Relaxed structures from a DFT study of PF adsorbed on Al/Ni-terminated NiAl(110)

They can include metastable forms and reference structures, such as a clean host or a free molecule. Learned potentials proposed many of the starting structures, and made any amorphous part.

A slab (Al32FNi32P), relaxed in rev-vdW-DF2 with the first 32 atoms held:
66
Lattice="9.9787 0 0 -3.3262 9.408 0 0 0 22.5" pbc="T T F"
Ni 0 0 6
Al 2.495 0 6
Ni 4.989 0 6
Al 7.484 0 6
Al -0.832 2.352 6
Ni 1.663 2.352 6
Al 4.158 2.352 6
Ni 6.652 2.352 6
Ni -1.663 4.704 6
Al 0.832 4.704 6
Ni 3.326 4.704 6
Al 5.821 4.704 6
Al -2.495 7.056 6
Ni 0 7.056 6
Al 2.495 7.056 6
Ni 4.989 7.056 6
Al 0.832 1.176 8.037
Ni 3.326 1.176 8.037
Al 5.821 1.176 8.037
Ni 8.316 1.176 8.037
Ni 0 3.528 8.037
Al 2.495 3.528 8.037
Ni 4.989 3.528 8.037
Al 7.484 3.528 8.037
Al -0.832 5.88 8.037
Ni 1.663 5.88 8.037
Al 4.158 5.88 8.037
Ni 6.653 5.88 8.037
Ni -1.663 8.232 8.037
Al 0.832 8.232 8.037
Ni 3.326 8.232 8.037
Al 5.821 8.232 8.037
Al 2.495 0 10.037
Al 7.484 0 10.043
Ni 9.971 0.018 10.021
Al 4.142 2.329 10.039
Ni 1.644 2.354 10.022
Al 9.138 2.359 10.035
Al 0.832 4.704 10.043
Al 2.504 7.049 10.035
Al -2.478 7.079 10.039
Ni 0.02 7.054 10.022
Ni 1.671 9.39 10.022
Ni 6.641 2.369 10.07
Ni 3.346 4.699 10.07
Ni 8.296 4.71 10.07
Ni 5.001 7.039 10.07
Al 5.821 4.704 10.161
Ni 3.286 1.119 11.977
Ni 8.314 1.185 11.96
Ni -0.009 3.527 11.96
Ni 1.672 5.881 11.961
Ni 3.329 8.223 11.961
Ni -1.623 8.289 11.977
Ni 4.815 3.281 12.104
Ni 6.827 6.127 12.104
Al 5.819 1.105 12.171
Al 0.821 1.184 12.18
Al 2.428 3.503 12.171
Al 7.527 3.498 12.161
Al -0.765 5.905 12.171
Al 4.115 5.91 12.16
Al 0.843 8.224 12.18
Al 5.823 8.303 12.171
P 5.821 4.704 13.389
F 5.82 4.704 15.014

A slab (Al32FNi32P), relaxed in rev-vdW-DF2 with the first 32 atoms held:
66
Lattice="9.9787 0 0 -3.3262 9.408 0 0 0 22.5" pbc="T T F"
Ni 0 0 6
Al 2.495 0 6
Ni 4.989 0 6
Al 7.484 0 6
Al -0.832 2.352 6
Ni 1.663 2.352 6
Al 4.158 2.352 6
Ni 6.652 2.352 6
Ni -1.663 4.704 6
Al 0.832 4.704 6
Ni 3.326 4.704 6
Al 5.821 4.704 6
Al -2.495 7.056 6
Ni 0 7.056 6
Al 2.495 7.056 6
Ni 4.989 7.056 6
Al 0.832 1.176 8.037
Ni 3.326 1.176 8.037
Al 5.821 1.176 8.037
Ni 8.316 1.176 8.037
Ni 0 3.528 8.037
Al 2.495 3.528 8.037
Ni 4.989 3.528 8.037
Al 7.484 3.528 8.037
Al -0.832 5.88 8.037
Ni 1.663 5.88 8.037
Al 4.158 5.88 8.037
Ni 6.653 5.88 8.037
Ni -1.663 8.232 8.037
Al 0.832 8.232 8.037
Ni 3.326 8.232 8.037
Al 5.821 8.232 8.037
Al 7.522 0.011 10.028
Ni 5.029 0.056 10.002
Al 9.15 2.313 10.029
Ni 1.663 2.352 10.043
Al 4.155 2.39 10.029
Ni 6.653 2.352 10.014
Ni 8.276 4.648 10.002
Al 5.784 4.693 10.028
Ni 4.99 7.056 10.043
Al 0.815 4.711 10.099
Ni 3.284 4.734 10.055
Al -2.482 7.043 10.099
Ni 0.001 7.056 10.101
Al 2.483 7.069 10.099
Ni -3.284 9.378 10.054
Al -0.815 9.401 10.099
Ni 8.357 1.147 11.98
Ni 3.373 1.318 11.958
Ni -0.046 3.386 11.958
Ni 4.949 3.556 11.98
Ni 6.534 5.788 11.958
Ni 3.446 8.323 11.958
Al -1.005 5.635 12.08
Ni 1.551 5.959 12.111
Ni -1.548 8.152 12.111
Al 1.006 8.477 12.079
Al 0.88 1.121 12.172
Al 5.872 1.247 12.191
Al 7.434 3.457 12.19
Al 2.447 3.582 12.172
Al 4.09 5.907 12.172
Al 5.89 8.205 12.172
P 0.003 7.055 13.556
F 0.001 7.059 15.181
